Relaxed structures: In0.875Ga0.125As/Al0.625Ga0.375As0.625Sb0.375 on In0.375Al0.625As(001)

Each layer is strained to the substrate's lattice, and an alloy is one quasirandom cell.

Bulk Al0.625Ga0.375As0.625Sb0.375, strained in its (001) plane (10 Al, 10 As, 6 Ga and 6 Sb atoms), relaxed in r2SCAN+rVV10:
32
Lattice="8.235 0 0 0 8.235 0 0 0 11.7084" pbc="T T T"
Al 0.099 0.121 0.712
Al 3.994 0.001 0.834
Ga 8.222 4.026 0.813
Ga 4.131 4.113 0.916
Sb 6.204 0.025 2.244
As 2.006 0.037 2.271
As 2.025 4.091 2.253
As 6.21 4.078 2.252
Ga 1.956 6.169 3.618
Al 2.045 2.073 3.712
Ga 6.285 6.066 3.657
Ga 6.18 2.156 3.757
As 4.117 2.1 5.115
As 8.23 2.089 5.126
As 0 6.141 5.125
Sb 4.123 6.149 5.119
Al 8.145 0 6.453
Al 8.233 4.109 6.548
Al 4.231 0.122 6.557
Al 4.117 4.006 6.654
Sb 2.036 0.029 7.998
As 6.223 0.036 8
As 2.023 4.06 7.963
As 6.21 4.088 7.995
Al 2.059 6.034 9.385
Ga 6.183 6.173 9.364
Al 6.29 2.069 9.454
Al 1.945 2.177 9.519
Sb 4.122 2.092 10.982
As 8.229 2.102 10.982
Sb 0.003 6.148 10.978
Sb 4.118 6.14 10.98

A superlattice of the two layers (13 Al, 40 As, 14 Ga, 21 In and 8 Sb atoms), relaxed in r2SCAN:
96
Lattice="8.235 0 0 0 8.235 0 0 0 36.3238" pbc="T T T"
In 0.009 0.012 0.673
In 0.033 4.107 0.723
In 4.109 0.094 0.763
Ga 4.084 4.047 0.784
As 6.096 4.096 2.201
As 2.032 0.028 2.324
As 6.203 0.019 2.292
As 2.14 4.082 2.276
In 6.159 6.153 3.827
In 2.054 2.067 3.946
In 6.183 2.082 3.876
In 2.075 6.164 3.858
As 8.224 6.166 5.43
As 4.15 2.054 5.504
As 8.205 2.065 5.519
As 4.128 6.176 5.452
In 4.147 4.138 7.067
In 8.208 4.149 7.077
In 4.146 8.21 7.074
In 8.205 8.199 7.084
As 2.064 4.119 8.616
As 2.071 8.233 8.639
As 6.173 4.216 8.717
As 6.16 8.13 8.739
In 2.087 2.074 10.218
In 6.159 2.068 10.21
In 2.083 6.161 10.218
Ga 6.16 6.16 10.216
As 4.221 6.09 11.749
As 8.137 6.179 11.665
As 0.001 2.046 11.762
As 4.129 2.146 11.852
Ga 4.159 4.145 13.275
In 8.201 4.139 13.291
In 4.142 8.206 13.309
In 8.212 8.204 13.316
As 2.165 4.152 14.712
As 6.075 4.129 14.822
As 2.063 8.206 14.874
As 6.173 8.224 14.933
In 2.098 2.119 16.354
In 2.079 6.117 16.425
In 6.14 2.088 16.464
In 6.155 6.147 16.494
As 0.043 2.097 17.977
As 0.03 6.136 18.049
As 4.073 2.081 18.073
As 4.084 6.152 18.095
Al 0.109 0.025 19.323
Al 3.995 0.001 19.402
Ga 0.025 4.086 19.437
Ga 4.095 4.115 19.487
Sb 6.196 0.015 20.83
As 6.198 4.093 20.82
As 2.024 0.022 20.87
As 2.037 4.101 20.886
Ga 1.976 6.176 22.246
Al 2.045 2.063 22.31
Ga 6.183 2.158 22.328
Ga 6.264 6.065 22.259
As 4.122 2.101 23.712
As 8.225 2.09 23.719
As 8.227 6.141 23.721
Sb 4.128 6.152 23.756
Al 8.141 0.003 25.054
Al 8.228 4.109 25.149
Al 4.232 0.134 25.172
Al 4.116 3.999 25.269
Sb 2.03 0.031 26.609
As 6.226 0.041 26.609
As 2.014 4.056 26.577
As 6.212 4.085 26.609
Al 2.051 6.032 28
Ga 6.183 6.177 27.975
Al 6.293 2.067 28.068
Al 1.936 2.175 28.14
Sb 4.125 2.094 29.592
As 8.222 2.097 29.61
Sb 4.117 6.141 29.589
Sb 8.232 6.159 29.605
Al 0.091 0.126 31.072
Ga 8.207 4.029 31.143
Al 3.992 0.003 31.151
Ga 4.145 4.115 31.238
As 2.024 0.046 32.605
Sb 6.177 0.029 32.601
As 2.029 4.09 32.552
As 6.207 4.078 32.612
Ga 1.97 6.155 33.925
Al 2.068 2.098 34.037
Ga 6.277 6.073 34.026
Ga 6.15 2.152 34.137
As 0.022 2.084 35.411
As 0.034 6.154 35.421
As 4.082 2.179 35.51
Sb 4.096 6.087 35.476
